Relaxed structures from a DFT study of B on C's site next to interstitial F in SiC (P63mc)

They can include metastable forms and reference structures, such as a clean host or a free molecule. Learned potentials proposed many of the starting structures, and made any amorphous part.

A periodic cell (BC199FSi200, charge +2), relaxed in r2SCAN:
401
Lattice="15.3894 0 0 -7.6947 13.3276 0 0 0 20.1543" pbc="T T T"
Si 3.073 0 -0.001
Si 1.539 2.668 -0.001
Si 4.611 2.669 0.003
Si 7.695 2.696 0.011
Si 0 5.331 -0.001
Si 3.076 5.33 -0.001
Si 6.153 5.336 -0.001
Si 9.235 5.339 0.002
Si -4.616 7.996 0
Si 7.7 7.994 0
Si -6.151 10.659 0
Si -3.084 10.657 0.002
Si -1.565 13.312 0.011
F 2.235 12.926 1.404
C 0.027 0.006 1.883
C 3.053 0.006 1.888
C 6.06 0.012 1.894
C 1.534 2.671 1.888
C 4.601 2.675 1.892
C 7.637 2.742 1.894
C 10.792 2.689 1.884
C 13.849 2.665 1.888
C -3.071 5.34 1.887
C -0.001 5.332 1.888
C 3.071 5.333 1.888
C 9.233 5.336 1.892
C 6.138 5.35 1.888
C -4.616 7.996 1.89
C -1.543 7.986 1.887
C 1.539 7.998 1.888
C 4.625 7.97 1.883
C 7.698 7.994 1.89
C -0.01 10.634 1.884
C 3.125 10.591 1.883
C -6.152 10.661 1.89
C -3.082 10.661 1.892
C 6.172 10.653 1.891
C 4.702 13.323 1.883
B 8.869 0.211 2.084
Si 0.004 1.783 2.523
Si 3.065 1.782 2.525
Si 6.125 1.795 2.537
Si 12.321 1.785 2.535
Si -1.537 4.447 2.522
Si 1.535 4.445 2.522
Si 4.606 4.452 2.525
Si 7.666 4.496 2.53
Si 10.789 4.471 2.522
Si -3.079 7.109 2.523
Si -0.003 7.105 2.522
Si 3.075 7.102 2.523
Si 6.159 7.107 2.525
Si 9.237 7.113 2.524
Si -1.556 9.746 2.522
Si 4.663 9.709 2.525
Si -4.619 9.768 2.524
Si 1.537 9.761 2.535
Si 7.71 9.765 2.524
Si -6.153 12.437 2.525
Si -3.139 12.438 2.53
Si 6.235 12.432 2.525
Si 9.205 2.011 2.597
Si 3.441 12.23 2.602
Si -0.217 12.347 2.597
C -0.003 1.778 4.417
C 3.072 1.779 4.419
C 6.149 1.781 4.428
C 12.306 1.784 4.422
C -1.541 4.445 4.416
C 1.536 4.445 4.416
C 4.612 4.447 4.419
C 7.685 4.458 4.422
C 10.772 4.45 4.417
C -3.08 7.109 4.417
C -0.003 7.109 4.416
C 3.075 7.111 4.417
C 6.153 7.113 4.418
C 9.232 7.111 4.418
C -4.62 9.773 4.418
C -1.546 9.77 4.417
C 1.53 9.776 4.422
C 4.618 9.771 4.417
C 7.695 9.774 4.417
C -6.161 12.439 4.418
C -3.096 12.44 4.422
C 3.073 12.442 4.383
C 6.159 12.439 4.417
C 9.224 1.822 4.469
C -0.044 12.425 4.469
Si 0.004 0.005 5.049
Si 3.066 0.004 5.05
Si 9.205 0.017 5.028
Si -1.535 2.673 5.046
Si 1.535 2.67 5.044
Si 4.605 2.672 5.048
Si -3.076 5.337 5.045
Si -0.002 5.332 5.043
Si 3.073 5.332 5.044
Si 6.146 5.339 5.05
Si 9.231 5.339 5.046
Si -4.619 7.998 5.044
Si -1.543 7.993 5.045
Si 1.534 7.99 5.046
Si 4.615 7.991 5.049
Si 7.694 7.997 5.045
Si -6.157 10.662 5.045
Si -3.086 10.661 5.046
Si 6.162 10.659 5.048
Si 6.121 0.008 5.069
Si 12.328 0.02 5.052
Si 7.671 2.691 5.069
Si 10.78 2.689 5.069
Si -0.016 10.645 5.069
Si 3.069 10.638 5.052
C 3.072 0.003 6.935
C 6.144 0.005 6.945
C 9.232 0.001 6.914
C 12.306 0 6.927
C 15.386 0.002 6.932
C -1.542 2.668 6.931
C 1.535 2.668 6.93
C 4.611 2.669 6.935
C 7.685 2.674 6.945
C 10.774 2.672 6.944
C -3.08 5.333 6.931
C -0.003 5.333 6.929
C 3.074 5.333 6.93
C 6.15 5.335 6.935
C 9.231 5.333 6.932
C -4.619 7.998 6.93
C -1.541 7.997 6.931
C 1.536 7.998 6.931
C 4.614 7.998 6.932
C 7.693 7.998 6.93
C -6.158 10.663 6.93
C -3.081 10.663 6.932
C -0.005 10.658 6.944
C 3.075 10.667 6.927
C 6.154 10.663 6.93
Si 1.536 0.892 7.565
Si 4.607 0.894 7.572
Si 7.688 0.893 7.563
Si 10.769 0.893 7.562
Si 13.851 0.892 7.563
Si -0.001 3.557 7.563
Si 3.072 3.557 7.564
Si 6.146 3.56 7.572
Si 9.23 3.561 7.569
Si 12.314 3.56 7.569
Si -1.541 6.221 7.563
Si 1.536 6.219 7.563
Si 4.612 6.221 7.565
Si 7.691 6.222 7.564
Si 10.771 6.222 7.563
Si -3.081 8.885 7.563
Si -0.004 8.881 7.569
Si 3.075 8.883 7.563
Si 6.155 8.885 7.563
Si 9.232 8.886 7.562
Si -4.621 11.552 7.564
Si -1.547 11.551 7.569
Si 1.534 11.552 7.562
Si 4.618 11.55 7.562
Si 7.695 11.552 7.563
C 1.537 0.89 9.457
C 4.613 0.891 9.463
C 7.694 0.889 9.456
C 10.77 0.889 9.454
C 13.847 0.889 9.455
C -0.002 3.555 9.455
C 3.075 3.556 9.457
C 6.152 3.556 9.463
C 9.232 3.556 9.46
C 12.311 3.556 9.46
C -1.54 6.22 9.455
C 1.537 6.221 9.455
C 4.614 6.221 9.457
C 7.693 6.221 9.456
C 10.771 6.221 9.456
C -3.079 8.886 9.456
C -0.002 8.885 9.46
C 3.076 8.888 9.455
C 6.154 8.886 9.454
C 9.232 8.886 9.455
C -4.619 11.552 9.456
C -1.542 11.552 9.46
C 1.538 11.553 9.454
C 4.615 11.552 9.453
C 7.694 11.552 9.454
Si -0.001 0.001 10.077
Si 3.075 0.001 10.08
Si 6.153 0.001 10.08
Si 9.232 0.001 10.078
Si 12.31 0 10.077
Si -1.539 2.667 10.078
Si 1.537 2.667 10.079
Si 4.613 2.668 10.083
Si 7.693 2.667 10.08
Si 10.771 2.667 10.079
Si -3.079 5.334 10.079
Si -0.002 5.332 10.078
Si 3.076 5.332 10.079
Si 6.153 5.334 10.08
Si 9.232 5.334 10.079
Si -4.618 7.998 10.078
Si -1.542 7.996 10.079
Si 1.537 7.996 10.078
Si 4.616 7.997 10.077
Si 7.694 7.998 10.078
Si -6.157 10.662 10.078
Si -3.082 10.662 10.079
Si -0.003 10.663 10.079
Si 3.077 10.664 10.077
Si 6.156 10.662 10.075
C 0.001 0.001 11.965
C 3.077 0 11.968
C 6.157 0 11.972
C 9.233 0 11.97
C 12.31 -0.001 11.968
C -1.538 2.666 11.966
C 1.539 2.666 11.968
C 4.615 2.666 11.97
C 7.695 2.665 11.972
C 10.771 2.665 11.97
C -3.078 5.332 11.966
C 0 5.331 11.966
C 3.077 5.331 11.968
C 6.155 5.332 11.968
C 9.232 5.333 11.966
C -4.617 7.997 11.967
C -1.54 7.996 11.966
C 1.539 7.996 11.966
C 4.617 7.996 11.965
C 7.695 7.997 11.966
C -6.156 10.662 11.966
C -3.08 10.663 11.966
C 0 10.664 11.97
C 3.078 10.664 11.968
C 6.157 10.662 11.962
Si 0.001 1.777 12.594
Si 3.076 1.777 12.597
Si 6.153 1.779 12.595
Si 9.233 1.775 12.596
Si 12.314 1.779 12.59
Si -1.539 4.444 12.594
Si 1.538 4.443 12.596
Si 4.616 4.444 12.597
Si 7.695 4.445 12.594
Si 10.772 4.447 12.59
Si -3.079 7.109 12.595
Si -0.001 7.107 12.594
Si 3.078 7.107 12.594
Si 6.157 7.108 12.594
Si 9.234 7.11 12.595
Si -4.618 9.773 12.595
Si -1.543 9.772 12.59
Si 1.539 9.771 12.59
Si 4.621 9.772 12.588
Si 7.696 9.773 12.593
Si -6.156 12.438 12.594
Si -3.08 12.438 12.594
Si 0.001 12.441 12.596
Si 3.076 12.44 12.594
Si 6.16 12.437 12.588
C 0.002 1.776 14.491
C 3.078 1.777 14.493
C 6.155 1.777 14.493
C 9.235 1.773 14.507
C 12.315 1.778 14.487
C -1.538 4.443 14.491
C 1.539 4.442 14.492
C 4.617 4.443 14.493
C 7.696 4.444 14.491
C 10.773 4.448 14.485
C -3.078 7.108 14.491
C 0 7.107 14.491
C 3.08 7.107 14.491
C 6.159 7.107 14.491
C 9.235 7.108 14.492
C -4.617 9.773 14.492
C -1.544 9.771 14.485
C 1.54 9.771 14.487
C 4.624 9.77 14.483
C 7.698 9.772 14.49
C -6.153 12.437 14.491
C -3.078 12.437 14.491
C 0.004 12.44 14.507
C 3.078 12.439 14.504
C 6.163 12.435 14.483
Si 0.006 -0.001 15.107
Si 3.077 0 15.111
Si 6.148 0.001 15.103
Si 9.236 -0.001 15.114
Si -1.534 2.668 15.108
Si 1.54 2.666 15.112
Si 4.614 2.668 15.112
Si 7.691 2.672 15.103
Si 10.78 2.678 15.094
Si -3.076 5.334 15.109
Si 0.001 5.33 15.112
Si 3.078 5.33 15.112
Si 6.155 5.332 15.111
Si 9.235 5.334 15.11
Si -4.616 7.996 15.113
Si -1.54 7.994 15.109
Si 1.54 7.991 15.108
Si 4.62 7.992 15.107
Si 7.697 7.996 15.112
Si -0.007 10.649 15.094
Si 3.087 10.649 15.091
Si -6.154 10.661 15.112
Si -3.08 10.659 15.11
Si 6.162 10.659 15.106
Si 4.633 13.326 15.091
C -1.535 2.667 17.001
C 1.54 2.666 17.003
C 4.616 2.666 17.005
C 7.692 2.677 17
C 10.781 2.688 16.98
C -3.076 5.335 17.001
C 0.001 5.331 17.003
C 3.078 5.33 17.003
C 6.158 5.332 17.003
C 9.235 5.332 17.003
C -4.616 7.996 17.004
C -1.541 7.993 17.001
C 1.54 7.993 17.001
C 4.624 7.99 16.999
C 7.698 7.995 17.004
C -0.015 10.644 16.98
C 3.098 10.642 16.979
C -6.153 10.66 17.004
C -3.078 10.661 17.003
C 6.162 10.659 16.999
C -7.686 13.325 16.999
C -4.616 13.326 17.003
C -1.55 13.324 17
C 4.644 13.321 16.979
C 1.546 13.324 17.102
Si 1.543 0.89 17.63
Si 4.603 0.893 17.634
Si 7.634 0.924 17.593
Si 10.859 0.936 17.567
Si 13.874 0.892 17.623
Si 0.004 3.556 17.632
Si 3.076 3.555 17.633
Si 6.145 3.564 17.634
Si 9.237 3.563 17.629
Si 12.325 3.567 17.628
Si -1.537 6.219 17.631
Si 1.54 6.215 17.632
Si 4.617 6.215 17.63
Si 7.696 6.221 17.633
Si 10.775 6.222 17.633
Si -3.079 8.882 17.633
Si -0.004 8.868 17.628
Si 3.086 8.863 17.623
Si 6.161 8.88 17.63
Si 9.236 8.884 17.634
Si -4.617 11.549 17.633
Si -1.545 11.543 17.629
Si 1.541 11.452 17.567
Si 4.63 11.543 17.616
Si 7.702 11.549 17.63
Si 1.563 13.314 19.415
C 1.544 0.892 19.525
C 4.617 0.89 19.53
C 7.683 0.895 19.548
C 10.828 0.912 19.462
C 13.865 0.89 19.522
C 0 3.555 19.529
C 3.077 3.555 19.53
C 6.154 3.553 19.53
C 9.235 3.554 19.529
C 12.313 3.555 19.527
C -1.538 6.219 19.527
C 1.539 6.219 19.529
C 4.616 6.214 19.525
C 7.695 6.218 19.531
C 10.774 6.219 19.53
C -3.077 8.884 19.53
C 0 8.883 19.527
C 3.084 8.872 19.522
C 6.159 8.881 19.529
C 9.236 8.884 19.531
C -1.538 11.549 19.529
C 1.547 11.492 19.462
C 4.626 11.546 19.521
C 7.7 11.55 19.529
C -4.615 11.551 19.531
Si 0.015 -0.001 20.148
Si 10.774 2.68 20.146
Si 4.625 7.984 20.148
Si 3.106 10.634 20.128
Si -0.012 10.654 20.146
Si 4.655 13.317 20.128
Si -1.535 2.669 20.152
Si -3.075 5.336 20.152
Si -1.542 7.992 20.152
Si 1.538 7.991 20.152
Si 6.172 10.653 20.151

A periodic cell (BC199FSi200, charge +1, net moment 1 μB), relaxed in r2SCAN:
401
Lattice="15.3894 0 0 -7.6947 13.3276 0 0 0 20.1543" pbc="T T T"
Si 3.076 0.002 -0.001
Si 6.156 0.008 0.004
Si 9.235 0.002 -0.001
Si 12.312 0 -0.001
Si 15.388 0 -0.001
Si -1.539 2.665 -0.001
Si -4.616 7.997 -0.002
Si -1.539 7.998 -0.001
Si 1.538 7.997 -0.002
Si -3.077 10.665 0.001
Si -0.001 10.665 0.001
F 6.156 5.749 0.947
C 6.156 0.008 1.894
C -1.539 2.664 1.889
C 1.534 2.664 1.889
C 4.604 2.655 1.894
C 7.707 2.655 1.894
C 10.777 2.664 1.889
C -3.067 5.333 1.886
C -0.011 5.333 1.886
C 3.048 5.333 1.881
C 9.263 5.333 1.881
C -1.539 7.999 1.889
C 1.54 7.996 1.89
C 4.618 7.987 1.891
C 7.693 7.987 1.891
C 10.771 7.996 1.89
C -6.152 10.661 1.887
C -3.077 10.664 1.89
C -0.001 10.664 1.89
C 3.073 10.661 1.887
C 6.156 10.655 1.889
C -4.62 13.32 1.889
C 1.542 13.32 1.889
C 4.617 13.324 1.889
C 7.694 13.324 1.889
B 6.155 5.268 2.302
Si -0.004 1.774 2.521
Si 3.064 1.763 2.525
Si 6.155 1.785 2.536
Si 9.247 1.763 2.525
Si 12.315 1.774 2.521
Si -1.539 4.442 2.521
Si 1.514 4.445 2.517
Si 10.797 4.445 2.517
Si -3.075 7.109 2.521
Si -0.003 7.109 2.521
Si 3.07 7.103 2.533
Si 9.241 7.103 2.533
Si -4.612 9.773 2.522
Si -1.539 9.775 2.521
Si 1.534 9.773 2.522
Si 4.607 9.785 2.523
Si 7.704 9.785 2.523
Si -6.159 12.438 2.523
Si -3.077 12.44 2.523
Si -0.001 12.44 2.523
Si 3.08 12.438 2.523
Si 6.156 12.438 2.521
Si 4.484 4.395 2.645
Si 7.827 4.395 2.645
Si 6.156 7.284 2.7
C -0.001 1.774 4.416
C 3.074 1.771 4.421
C 6.155 1.783 4.433
C 9.237 1.771 4.421
C 12.312 1.774 4.416
C -1.539 4.441 4.416
C 1.533 4.443 4.417
C 10.778 4.443 4.417
C -3.077 7.107 4.416
C -0.001 7.107 4.416
C 3.077 7.102 4.431
C 9.233 7.102 4.431
C -4.616 9.772 4.417
C -1.539 9.773 4.416
C 1.537 9.772 4.417
C 4.613 9.771 4.42
C 7.698 9.771 4.42
C -6.157 12.436 4.417
C -3.078 12.439 4.418
C -0.001 12.439 4.418
C 3.078 12.436 4.417
C 6.155 12.435 4.415
C 4.578 4.42 4.517
C 7.733 4.42 4.517
C 6.156 7.144 4.532
Si -1.539 2.664 5.04
Si 1.536 2.663 5.043
Si 10.775 2.663 5.043
Si -3.074 5.331 5.043
Si -0.005 5.331 5.043
Si -4.611 7.997 5.046
Si -1.539 7.997 5.041
Si 1.532 7.997 5.046
Si -6.15 10.663 5.044
Si -3.076 10.662 5.042
Si -0.002 10.662 5.042
Si 3.072 10.663 5.044
Si 6.155 10.661 5.045
Si -4.618 13.322 5.044
Si -1.539 13.326 5.046
Si 1.539 13.322 5.044
Si 4.617 13.326 5.041
Si 7.694 13.326 5.041
Si 4.607 2.644 5.082
Si 7.704 2.644 5.082
Si 3.054 5.329 5.085
Si 6.155 5.312 5.089
Si 9.257 5.329 5.085
Si 4.587 8.011 5.089
Si 7.724 8.011 5.089
C -1.539 2.664 6.928
C 1.538 2.664 6.931
C 10.773 2.664 6.931
C -3.077 5.331 6.931
C -0.002 5.331 6.931
C -4.614 7.997 6.934
C -1.539 7.996 6.929
C 1.535 7.997 6.934
C -6.155 10.661 6.932
C -3.078 10.661 6.93
C -0.001 10.661 6.93
C 3.076 10.661 6.932
C 6.156 10.659 6.931
C -4.617 13.325 6.932
C -1.539 13.324 6.935
C 1.539 13.325 6.932
C 4.617 13.326 6.928
C 7.694 13.326 6.928
C 4.615 2.652 6.959
C 7.696 2.652 6.959
C 3.066 5.334 6.959
C 6.155 5.327 6.962
C 9.245 5.334 6.959
C 4.607 7.999 6.96
C 7.704 7.999 6.96
Si 1.538 0.886 7.56
Si 4.616 0.878 7.575
Si 7.695 0.878 7.575
Si 10.773 0.886 7.56
Si 13.85 0.888 7.559
Si 3.074 3.55 7.574
Si 6.155 3.543 7.582
Si 9.237 3.55 7.574
Si -0.002 3.553 7.56
Si 12.313 3.553 7.56
Si -1.539 6.22 7.561
Si 1.53 6.223 7.575
Si 4.61 6.218 7.582
Si 7.701 6.218 7.582
Si 10.781 6.223 7.575
Si -3.075 8.886 7.562
Si -0.003 8.886 7.562
Si 3.067 8.889 7.575
Si 6.155 8.888 7.573
Si 9.244 8.889 7.575
Si -4.616 11.549 7.562
Si -1.539 11.548 7.562
Si 1.537 11.549 7.562
Si 4.615 11.55 7.561
Si 7.696 11.55 7.561
C 1.539 0.887 9.454
C 4.617 0.883 9.465
C 7.694 0.883 9.465
C 10.772 0.887 9.454
C 13.85 0.888 9.453
C -0.001 3.554 9.454
C 3.076 3.552 9.463
C 6.156 3.551 9.469
C 9.235 3.552 9.463
C 12.312 3.554 9.454
C -1.539 6.221 9.454
C 1.534 6.222 9.464
C 4.615 6.219 9.468
C 7.696 6.219 9.468
C 10.777 6.222 9.464
C -3.076 8.886 9.456
C -0.002 8.886 9.456
C 3.073 8.887 9.464
C 6.155 8.886 9.462
C 9.238 8.887 9.464
C -4.616 11.55 9.455
C -1.539 11.549 9.457
C 1.537 11.55 9.455
C 4.616 11.55 9.454
C 7.695 11.55 9.454
Si 0 0 10.076
Si 12.311 0 10.076
Si -1.539 2.665 10.076
Si 1.536 2.663 10.077
Si 4.615 2.661 10.083
Si 7.696 2.661 10.083
Si 10.775 2.663 10.077
Si -3.075 5.331 10.078
Si -0.004 5.331 10.078
Si 3.074 5.33 10.082
Si 6.156 5.33 10.084
Si 9.237 5.33 10.082
Si -4.612 7.999 10.082
Si -1.539 7.997 10.078
Si 1.534 7.999 10.082
Si 4.615 7.999 10.082
Si 7.696 7.999 10.082
Si -6.154 10.664 10.079
Si -3.077 10.662 10.079
Si -0.001 10.662 10.079
Si 3.075 10.664 10.079
Si 6.155 10.665 10.076
Si -4.618 13.325 10.08
Si -1.539 13.323 10.084
Si 1.54 13.325 10.08
C 0 0 11.965
C 3.077 -0.001 11.967
C 9.234 -0.001 11.967
C 12.311 0 11.965
C -1.539 2.665 11.965
C 1.536 2.663 11.963
C 4.615 2.664 11.97
C 7.696 2.664 11.97
C 10.775 2.663 11.963
C -3.075 5.332 11.965
C -0.003 5.332 11.965
C 3.075 5.33 11.968
C 6.155 5.331 11.968
C 9.236 5.33 11.968
C -4.614 7.999 11.967
C -1.539 7.998 11.967
C 1.535 7.999 11.967
C 4.616 7.999 11.967
C 7.695 7.999 11.967
C -6.154 10.665 11.965
C -3.078 10.663 11.968
C -0.001 10.663 11.968
C 3.076 10.665 11.965
C 6.156 10.666 11.961
C -1.539 13.325 11.97
Si -0.002 1.776 12.594
Si 3.073 1.775 12.592
Si 6.155 1.774 12.593
Si 9.238 1.775 12.592
Si 12.313 1.776 12.594
Si -1.539 4.441 12.594
Si 1.532 4.439 12.587
Si 4.616 4.442 12.591
Si 7.695 4.442 12.591
Si 10.779 4.439 12.587
Si -3.076 7.108 12.596
Si -0.002 7.108 12.596
Si 3.073 7.111 12.589
Si 6.156 7.109 12.589
Si 9.238 7.111 12.589
Si -4.616 9.776 12.596
Si -1.539 9.774 12.597
Si 1.538 9.776 12.596
Si 4.616 9.781 12.587
Si 7.695 9.781 12.587
Si -6.157 12.441 12.596
Si -3.079 12.439 12.598
Si 0 12.439 12.598
Si 3.078 12.441 12.596
Si 6.156 12.442 12.594
C -0.002 1.776 14.49
C 3.072 1.775 14.485
C 6.155 1.776 14.487
C 9.239 1.775 14.485
C 12.313 1.776 14.49
C -1.539 4.441 14.489
C 1.528 4.437 14.476
C 4.615 4.443 14.488
C 7.696 4.443 14.488
C 10.783 4.437 14.476
C -3.077 7.108 14.491
C -0.002 7.108 14.491
C 3.074 7.111 14.48
C 6.156 7.111 14.486
C 9.237 7.111 14.48
C -4.617 9.776 14.492
C -1.539 9.775 14.493
C 1.538 9.776 14.492
C 4.616 9.786 14.477
C 7.695 9.786 14.477
C -6.156 12.442 14.491
C -3.079 12.44 14.494
C 0 12.44 14.494
C 3.078 12.442 14.491
C 6.155 12.443 14.489
Si -0.001 0.001 15.113
Si 3.077 0 15.113
Si 6.156 -0.001 15.113
Si 9.234 0 15.113
Si 12.312 0.001 15.113
Si -1.539 2.665 15.112
Si 1.534 2.664 15.107
Si 4.61 2.659 15.093
Si 7.701 2.659 15.093
Si 10.777 2.664 15.107
Si -3.075 5.331 15.109
Si -0.004 5.331 15.109
Si 3.06 5.327 15.081
Si 6.156 5.332 15.097
Si 9.251 5.327 15.081
Si -4.614 7.999 15.109
Si -1.539 7.998 15.114
Si 1.536 7.999 15.109
Si 4.612 8.014 15.081
Si 7.699 8.014 15.081
Si -6.155 10.667 15.11
Si -3.077 10.664 15.115
Si -0.001 10.664 15.115
Si 3.076 10.667 15.11
Si 6.156 10.669 15.105
C -0.001 0.001 17.003
C 3.076 0.001 17.004
C 6.156 0.002 17.005
C 9.235 0.001 17.004
C 12.312 0.001 17.003
C -1.539 2.665 17.003
C 1.535 2.665 16.999
C 4.604 2.656 16.979
C 7.707 2.656 16.979
C 10.776 2.665 16.999
C -3.073 5.33 16.999
C -0.005 5.33 16.999
C 3.047 5.322 16.956
C 6.156 5.337 17.026
C 9.264 5.322 16.956
C -4.615 7.999 17
C -1.539 7.999 17.004
C 1.537 7.999 17
C 4.609 8.026 16.957
C 7.702 8.026 16.957
C -6.154 10.669 17.001
C -3.078 10.665 17.005
C -0.001 10.665 17.005
C 3.076 10.669 17.001
C 6.156 10.666 16.997
Si 4.541 6.261 17.525
Si 7.77 6.261 17.525
Si 1.537 0.889 17.633
Si 4.613 0.883 17.633
Si 7.698 0.883 17.633
Si 10.774 0.889 17.633
Si 13.85 0.889 17.634
Si 6.156 3.494 17.565
Si -0.003 3.554 17.632
Si 3.07 3.554 17.616
Si 9.241 3.554 17.616
Si 12.314 3.554 17.632
Si -1.539 6.221 17.631
Si 1.525 6.222 17.624
Si 10.786 6.222 17.624
Si -3.076 8.888 17.634
Si -0.002 8.888 17.634
Si 3.071 8.896 17.625
Si 6.155 8.89 17.609
Si 9.24 8.896 17.625
Si -4.616 11.553 17.633
Si -1.539 11.552 17.636
Si 1.537 11.553 17.633
Si 4.616 11.553 17.631
Si 7.695 11.553 17.631
C 4.546 6.252 19.377
C 7.765 6.252 19.377
C 1.538 0.889 19.53
C 4.616 0.899 19.533
C 7.695 0.899 19.533
C 10.773 0.889 19.53
C 13.85 0.888 19.53
C 6.156 3.533 19.466
C -0.002 3.555 19.529
C 3.074 3.556 19.517
C 9.237 3.556 19.517
C 12.313 3.555 19.529
Si 6.155 5.358 19.479
C -1.539 6.222 19.527
C 1.534 6.22 19.524
C 10.777 6.22 19.524
C -3.079 8.888 19.531
C 0 8.888 19.531
C 3.079 8.888 19.528
C 6.156 8.88 19.513
C 9.232 8.888 19.528
C 4.617 11.55 19.529
C 7.694 11.55 19.529
C -4.616 11.554 19.53
C -1.539 11.557 19.533
C 1.538 11.554 19.53
Si 3.072 5.328 20.13
Si 9.239 5.328 20.13
Si 4.618 7.995 20.127
Si 7.693 7.995 20.127
Si 6.155 10.661 20.149
Si 1.534 2.665 20.152
Si 4.606 2.678 20.152
Si 7.705 2.678 20.152
Si 10.777 2.665 20.152
Si -3.073 5.332 20.151
Si -0.005 5.332 20.151
Si -6.155 10.665 20.151
Si 3.076 10.665 20.151
